Relaxed crystal structures

Ca3MgSe4 (Pm-3m), relaxed in r2SCANh:
{"group": "Pm-3m", "cell": {"a": 5.839}, "sites": [["Ca", "3c", 0, 0.5, 0.5], ["Mg", "1a", 0, 0, 0], ["Se", "3d", 0.5, 0, 0], ["Se", "1b", 0.5, 0.5, 0.5]]}

Ba3PdSe4 (Pmmm), relaxed in r2SCAN+rVV10:
{"group": "Pmmm", "cell": {"a": 4.52, "b": 4.91, "c": 11.385}, "sites": [["Pd", "1a", 0, 0, 0], ["Se", "1e", 0, 0.5, 0], ["Se", "2q", 0, 0, 0.2209], ["Ba", "2t", 0.5, 0.5, 0.2074], ["Ba", "1c", 0, 0, 0.5], ["Se", "1h", 0.5, 0.5, 0.5]]}

Ca3ZrSe4 (P3m1), relaxed in r2SCAN+rVV10:
{"group": "P3m1", "cell": {"a": 3.979, "c": 13.933}, "sites": [["Zr", "1a", 0, 0, 0], ["Se", "1b", "1/3", "2/3", 0.1161], ["Ca", "1c", "2/3", "1/3", 0.2406], ["Se", "1a", 0, 0, 0.3682], ["Ca", "1b", "1/3", "2/3", 0.493], ["Se", "1c", "2/3", "1/3", 0.6214], ["Ca", "1a", 0, 0, 0.7455], ["Se", "1b", "1/3", "2/3", 0.8798]]}

Sr3SnSe4 (Pm-3m), relaxed in r2SCAN+rVV10:
{"group": "Pm-3m", "cell": {"a": 6.184}, "sites": [["Sr", "3c", 0, 0.5, 0.5], ["Sn", "1a", 0, 0, 0], ["Se", "3d", 0.5, 0, 0], ["Se", "1b", 0.5, 0.5, 0.5]]}
